Relaxed structures from a DFT study of the reaction Ge2H6(g) → Ge2H5* + H* (dissociative adsorption) at neighbouring atoms of two dimers in one row (bare Si and bare Si) on otherwise H-covered Si(001)-2×1

They can include metastable forms and reference structures, such as a clean host or a free molecule. Learned potentials proposed many of the starting structures, and made any amorphous part.

A slab (Ge2H52Si112), relaxed in r2SCAN+rVV10 with the first 64 atoms held:
166
Lattice="15.3748 0 0 0 15.3748 0 0 0 27.5" pbc="T T F"
H 1.922 0.789 6
H 5.766 0.789 6
H 9.609 0.789 6
H 13.453 0.789 6
H 1.922 3.055 6
H 5.766 3.055 6
H 9.609 3.055 6
H 13.453 3.055 6
H 1.922 4.633 6
H 5.766 4.633 6
H 9.609 4.633 6
H 13.453 4.633 6
H 1.922 6.899 6
H 5.766 6.899 6
H 9.609 6.899 6
H 13.453 6.899 6
H 1.922 8.476 6
H 5.766 8.476 6
H 9.609 8.476 6
H 13.453 8.476 6
H 1.922 10.742 6
H 5.766 10.742 6
H 9.609 10.742 6
H 13.453 10.742 6
H 1.922 12.32 6
H 5.766 12.32 6
H 9.609 12.32 6
H 13.453 12.32 6
H 1.922 14.586 6
H 5.766 14.586 6
H 9.609 14.586 6
H 13.453 14.586 6
Si 1.922 1.922 6.968
Si 5.766 1.922 6.968
Si 9.609 1.922 6.968
Si 13.453 1.922 6.968
Si 1.922 5.766 6.968
Si 5.766 5.766 6.968
Si 9.609 5.766 6.968
Si 13.453 5.766 6.968
Si 1.922 9.609 6.968
Si 5.766 9.609 6.968
Si 9.609 9.609 6.968
Si 13.453 9.609 6.968
Si 1.922 13.453 6.968
Si 5.766 13.453 6.968
Si 9.609 13.453 6.968
Si 13.453 13.453 6.968
Si 0 1.922 8.327
Si 3.844 1.922 8.327
Si 7.687 1.922 8.327
Si 11.531 1.922 8.327
Si 0 5.766 8.327
Si 3.844 5.766 8.327
Si 7.687 5.766 8.327
Si 11.531 5.766 8.327
Si 0 9.609 8.327
Si 3.844 9.609 8.327
Si 7.687 9.609 8.327
Si 11.531 9.609 8.327
Si 0 13.453 8.327
Si 3.844 13.453 8.327
Si 7.687 13.453 8.327
Si 11.531 13.453 8.327
Si 3.877 0 9.684
Si 7.654 0 9.685
Si 11.567 0.001 9.68
Si 15.344 0 9.683
Si 3.876 3.843 9.684
Si 7.654 3.844 9.684
Si 11.566 3.844 9.682
Si 15.343 3.843 9.683
Si 3.876 7.687 9.684
Si 7.654 7.689 9.687
Si 11.559 7.688 9.685
Si 15.341 7.687 9.683
Si 3.876 11.531 9.685
Si 7.655 11.53 9.687
Si 11.561 11.53 9.686
Si 15.342 11.531 9.684
Si 1.923 -0.001 10.959
Si 9.613 0.004 10.951
Si 1.922 3.843 10.959
Si 9.611 3.844 10.954
Si 1.921 7.686 10.958
Si 9.606 7.69 10.966
Si 1.922 11.531 10.96
Si 9.607 11.529 10.966
Si 5.764 -0.001 11.127
Si 13.455 0.003 11.12
Si 5.764 3.842 11.126
Si 13.454 3.843 11.122
Si 5.763 7.688 11.128
Si 13.452 7.684 11.121
Si 5.764 11.532 11.128
Si 13.453 11.531 11.123
Si 1.923 1.921 12.275
Si 9.612 1.923 12.269
Si 1.921 5.765 12.274
Si 9.61 5.766 12.274
Si 1.92 9.608 12.274
Si 9.616 9.61 12.297
Si 1.924 13.453 12.277
Si 9.615 13.457 12.269
Si 5.765 1.921 12.528
Si 13.454 1.922 12.524
Si 5.759 5.765 12.526
Si 13.453 5.762 12.524
Si 5.752 9.611 12.531
Si 13.455 9.605 12.519
Si 5.758 13.452 12.531
Si 13.454 13.458 12.518
Si 0.109 1.921 13.766
Si 3.734 1.92 13.77
Si 7.8 1.922 13.762
Si 11.423 1.923 13.764
Si 0.107 5.763 13.765
Si 3.731 5.765 13.771
Si 7.79 5.757 13.761
Si 11.425 5.763 13.765
Si 0.103 9.604 13.761
Si 3.725 9.607 13.778
Si 7.772 9.609 13.783
Si 11.44 9.606 13.774
Si 0.104 13.457 13.761
Si 3.731 13.451 13.781
Si 7.795 13.466 13.756
Si 11.429 13.46 13.759
Si 8.423 7.681 14.935
Si 8.445 11.541 14.912
Si 0.713 0 14.987
Si 3.122 0.001 14.994
Si 8.41 0.005 14.985
Si 10.817 0.002 14.984
Si 0.716 3.842 14.987
Si 3.124 3.842 14.989
Si 8.406 3.84 14.985
Si 10.814 3.843 14.985
Si 0.709 7.685 14.986
Si 3.117 7.683 14.994
Si 10.822 7.684 14.986
Si 0.692 11.531 14.976
Si 3.093 11.528 14.986
Si 10.837 11.536 14.978
H 5.739 9.688 16.113
H 5.809 13.206 16.237
H 0.174 -0.001 16.379
H 3.654 0.004 16.39
H 7.873 0.011 16.377
H 11.353 0.002 16.377
H 0.179 3.842 16.38
H 3.658 3.843 16.383
H 7.868 3.838 16.378
H 11.349 3.842 16.379
H 0.17 7.686 16.378
H 3.646 7.681 16.39
H 11.349 7.676 16.382
H 0.162 11.532 16.372
H 3.58 11.517 16.397
H 11.357 11.548 16.377
Ge 6.224 10.19 17.473
Ge 6.088 12.591 17.608
H 7.66 9.702 17.661
H 7.398 13.173 18.132
H 5.345 9.55 18.547
H 4.955 13.008 18.545

A slab (Ge2H52Si112), relaxed in r2SCAN+rVV10 with the first 64 atoms held:
166
Lattice="15.3748 0 0 0 15.3748 0 0 0 27.5" pbc="T T F"
H 1.922 0.789 6
H 5.766 0.789 6
H 9.609 0.789 6
H 13.453 0.789 6
H 1.922 3.055 6
H 5.766 3.055 6
H 9.609 3.055 6
H 13.453 3.055 6
H 1.922 4.633 6
H 5.766 4.633 6
H 9.609 4.633 6
H 13.453 4.633 6
H 1.922 6.899 6
H 5.766 6.899 6
H 9.609 6.899 6
H 13.453 6.899 6
H 1.922 8.476 6
H 5.766 8.476 6
H 9.609 8.476 6
H 13.453 8.476 6
H 1.922 10.742 6
H 5.766 10.742 6
H 9.609 10.742 6
H 13.453 10.742 6
H 1.922 12.32 6
H 5.766 12.32 6
H 9.609 12.32 6
H 13.453 12.32 6
H 1.922 14.586 6
H 5.766 14.586 6
H 9.609 14.586 6
H 13.453 14.586 6
Si 1.922 1.922 6.968
Si 5.766 1.922 6.968
Si 9.609 1.922 6.968
Si 13.453 1.922 6.968
Si 1.922 5.766 6.968
Si 5.766 5.766 6.968
Si 9.609 5.766 6.968
Si 13.453 5.766 6.968
Si 1.922 9.609 6.968
Si 5.766 9.609 6.968
Si 9.609 9.609 6.968
Si 13.453 9.609 6.968
Si 1.922 13.453 6.968
Si 5.766 13.453 6.968
Si 9.609 13.453 6.968
Si 13.453 13.453 6.968
Si 0 1.922 8.327
Si 3.844 1.922 8.327
Si 7.687 1.922 8.327
Si 11.531 1.922 8.327
Si 0 5.766 8.327
Si 3.844 5.766 8.327
Si 7.687 5.766 8.327
Si 11.531 5.766 8.327
Si 0 9.609 8.327
Si 3.844 9.609 8.327
Si 7.687 9.609 8.327
Si 11.531 9.609 8.327
Si 0 13.453 8.327
Si 3.844 13.453 8.327
Si 7.687 13.453 8.327
Si 11.531 13.453 8.327
Si 7.656 0 9.687
Si 11.56 0.001 9.685
Si 15.34 0 9.684
Si 3.872 3.843 9.681
Si 7.651 3.844 9.682
Si 11.563 3.845 9.684
Si 15.341 3.843 9.681
Si 3.879 7.688 9.685
Si 7.657 7.688 9.684
Si 11.569 7.685 9.679
Si 15.345 7.688 9.683
Si 3.876 11.533 9.683
Si 7.652 11.53 9.687
Si 11.559 11.53 9.686
Si 15.341 11.532 9.683
Si 3.883 15.373 9.689
Si 1.922 0 10.955
Si 1.92 3.841 10.957
Si 9.604 3.834 10.958
Si 1.925 7.692 10.959
Si 9.616 7.694 10.952
Si 1.921 11.534 10.957
Si 9.604 11.539 10.964
Si 9.608 15.364 10.963
Si 5.761 3.835 11.12
Si 13.454 3.837 11.122
Si 5.769 7.7 11.129
Si 13.455 7.691 11.122
Si 5.759 11.542 11.126
Si 13.452 11.538 11.122
Si 5.773 15.362 11.139
Si 13.449 15.371 11.124
Si 1.921 1.92 12.273
Si 9.607 1.914 12.276
Si 1.919 5.766 12.269
Si 9.621 5.771 12.263
Si 1.925 9.614 12.277
Si 9.621 9.608 12.277
Si 9.588 13.449 12.294
Si 1.919 13.455 12.274
Si 5.767 1.918 12.529
Si 13.45 1.918 12.526
Si 5.745 5.764 12.508
Si 13.464 5.763 12.513
Si 5.769 9.624 12.529
Si 13.454 9.616 12.519
Si 13.433 13.454 12.531
Si 5.796 13.444 12.557
Si 7.772 5.721 13.744
Si 0.107 1.92 13.765
Si 3.734 1.919 13.767
Si 7.796 1.901 13.773
Si 11.42 1.908 13.769
Si 0.11 5.764 13.766
Si 3.727 5.763 13.765
Si 11.439 5.752 13.755
Si 0.105 9.613 13.76
Si 3.737 9.622 13.778
Si 11.435 9.66 13.767
Si 7.796 9.772 13.768
Si 7.818 13.357 13.827
Si 11.404 13.432 13.776
Si 0.096 13.458 13.756
Si 3.739 13.455 13.76
Si 8.483 7.745 14.683
Si 10.866 7.703 14.932
Si 0.715 3.841 14.985
Si 3.123 3.841 14.985
Si 8.42 3.826 14.989
Si 10.825 3.838 14.983
Si 0.712 7.691 14.98
Si 3.12 7.689 14.979
Si 0.696 11.539 14.978
Si 3.099 11.548 14.984
Si 10.729 11.536 15.012
Si 8.39 15.339 14.985
Si 0.714 15.372 14.984
Si 3.122 15.371 14.985
Si 10.801 15.361 14.986
Si 8.309 11.523 15.285
H 5.469 9.816 16.223
H 7.942 7.807 16.313
H 11.408 11.524 16.345
H 7.875 0.009 16.387
H 11.342 0.002 16.379
H 0.181 3.846 16.379
H 3.659 3.849 16.38
H 7.878 3.864 16.381
H 11.352 3.857 16.381
H 0.184 7.688 16.378
H 3.648 7.665 16.378
H 11.234 7.679 16.38
H 0.162 11.535 16.373
H 3.6 11.569 16.392
H 0.179 15.373 16.378
H 3.656 15.373 16.38
Ge 5.885 9.849 17.682
Ge 7.852 8.477 17.809
H 9.21 9.13 18.003
H 6.245 11.246 18.146
H 4.79 9.226 18.548
H 7.773 7.176 18.604

A slab (Ge2H52Si112), relaxed in r2SCAN+rVV10 with the first 64 atoms held:
166
Lattice="15.3748 0 0 0 15.3748 0 0 0 27.5" pbc="T T F"
H 1.922 0.789 6
H 5.766 0.789 6
H 9.609 0.789 6
H 13.453 0.789 6
H 1.922 3.055 6
H 5.766 3.055 6
H 9.609 3.055 6
H 13.453 3.055 6
H 1.922 4.633 6
H 5.766 4.633 6
H 9.609 4.633 6
H 13.453 4.633 6
H 1.922 6.899 6
H 5.766 6.899 6
H 9.609 6.899 6
H 13.453 6.899 6
H 1.922 8.476 6
H 5.766 8.476 6
H 9.609 8.476 6
H 13.453 8.476 6
H 1.922 10.742 6
H 5.766 10.742 6
H 9.609 10.742 6
H 13.453 10.742 6
H 1.922 12.32 6
H 5.766 12.32 6
H 9.609 12.32 6
H 13.453 12.32 6
H 1.922 14.586 6
H 5.766 14.586 6
H 9.609 14.586 6
H 13.453 14.586 6
Si 1.922 1.922 6.968
Si 5.766 1.922 6.968
Si 9.609 1.922 6.968
Si 13.453 1.922 6.968
Si 1.922 5.766 6.968
Si 5.766 5.766 6.968
Si 9.609 5.766 6.968
Si 13.453 5.766 6.968
Si 1.922 9.609 6.968
Si 5.766 9.609 6.968
Si 9.609 9.609 6.968
Si 13.453 9.609 6.968
Si 1.922 13.453 6.968
Si 5.766 13.453 6.968
Si 9.609 13.453 6.968
Si 13.453 13.453 6.968
Si 0 1.922 8.327
Si 3.844 1.922 8.327
Si 7.687 1.922 8.327
Si 11.531 1.922 8.327
Si 0 5.766 8.327
Si 3.844 5.766 8.327
Si 7.687 5.766 8.327
Si 11.531 5.766 8.327
Si 0 9.609 8.327
Si 3.844 9.609 8.327
Si 7.687 9.609 8.327
Si 11.531 9.609 8.327
Si 0 13.453 8.327
Si 3.844 13.453 8.327
Si 7.687 13.453 8.327
Si 11.531 13.453 8.327
Si 3.872 0.001 9.681
Si 7.65 -0.001 9.683
Si 15.341 0 9.682
Si 3.883 3.845 9.689
Si 7.656 3.843 9.687
Si 11.561 3.844 9.684
Si 15.34 3.845 9.685
Si 3.876 7.685 9.682
Si 7.653 7.688 9.686
Si 11.562 7.687 9.685
Si 15.341 7.687 9.684
Si 3.879 11.531 9.685
Si 7.657 11.532 9.684
Si 11.569 11.533 9.679
Si 15.344 11.531 9.684
Si 11.561 15.373 9.684
Si 1.919 0.004 10.958
Si 9.602 0.006 10.96
Si 1.923 3.849 10.956
Si 9.609 3.854 10.961
Si 1.922 7.685 10.956
Si 9.608 7.675 10.959
Si 1.925 11.53 10.96
Si 9.616 11.523 10.951
Si 5.759 0.008 11.121
Si 13.452 0.005 11.122
Si 5.772 3.856 11.138
Si 13.45 3.852 11.125
Si 5.759 7.674 11.123
Si 13.453 7.68 11.124
Si 5.769 11.522 11.128
Si 13.455 11.524 11.123
Si 1.918 1.927 12.271
Si 9.607 1.928 12.273
Si 1.924 5.767 12.278
Si 9.589 5.766 12.292
Si 1.925 9.607 12.273
Si 9.623 9.606 12.269
Si 9.617 13.444 12.269
Si 1.919 13.455 12.273
Si 5.766 1.925 12.528
Si 13.448 1.929 12.522
Si 13.435 5.768 12.538
Si 5.773 9.595 12.521
Si 13.452 9.6 12.523
Si 5.742 13.456 12.513
Si 13.459 13.452 12.512
Si 5.799 5.772 12.554
Si 0.103 1.931 13.761
Si 3.731 1.931 13.764
Si 7.797 1.942 13.769
Si 11.421 1.938 13.765
Si 0.103 5.768 13.763
Si 3.745 5.769 13.763
Si 11.402 5.789 13.778
Si 7.819 5.862 13.823
Si 7.801 9.427 13.752
Si 0.108 9.602 13.762
Si 3.741 9.6 13.765
Si 11.43 9.551 13.77
Si 0.104 13.455 13.763
Si 3.725 13.461 13.778
Si 7.767 13.489 13.756
Si 11.436 13.46 13.76
Si 8.478 11.454 14.668
Si 10.864 11.507 14.941
Si 0.7 0.007 14.978
Si 3.105 0.016 14.983
Si 8.429 0.018 14.985
Si 10.832 0.007 14.979
Si 0.716 3.849 14.985
Si 3.124 3.852 14.985
Si 8.39 3.879 14.981
Si 10.801 3.857 14.985
Si 0.717 7.685 14.988
Si 3.126 7.683 14.99
Si 10.711 7.679 15.016
Si 0.705 11.528 14.976
Si 3.111 11.525 14.971
Si 8.285 7.69 15.296
H 11.395 7.693 16.347
H 0.169 0.003 16.375
H 3.618 0.029 16.387
H 7.901 -0.001 16.382
H 0.181 3.843 16.379
H 3.657 3.842 16.38
H 7.873 3.832 16.382
H 11.34 3.839 16.378
H 0.18 7.691 16.381
H 3.662 7.693 16.384
H 8.07 11.353 16.366
H 0.183 11.53 16.376
H 3.621 11.524 16.378
H 11.22 11.528 16.392
H 5.598 13.778 16.403
H 11.356 15.368 16.378
H 5.971 10.015 16.524
Ge 6.815 10.976 17.344
Ge 5.874 13.148 17.758
H 7.512 10.281 18.504
H 4.585 12.991 18.548
H 6.884 13.974 18.54
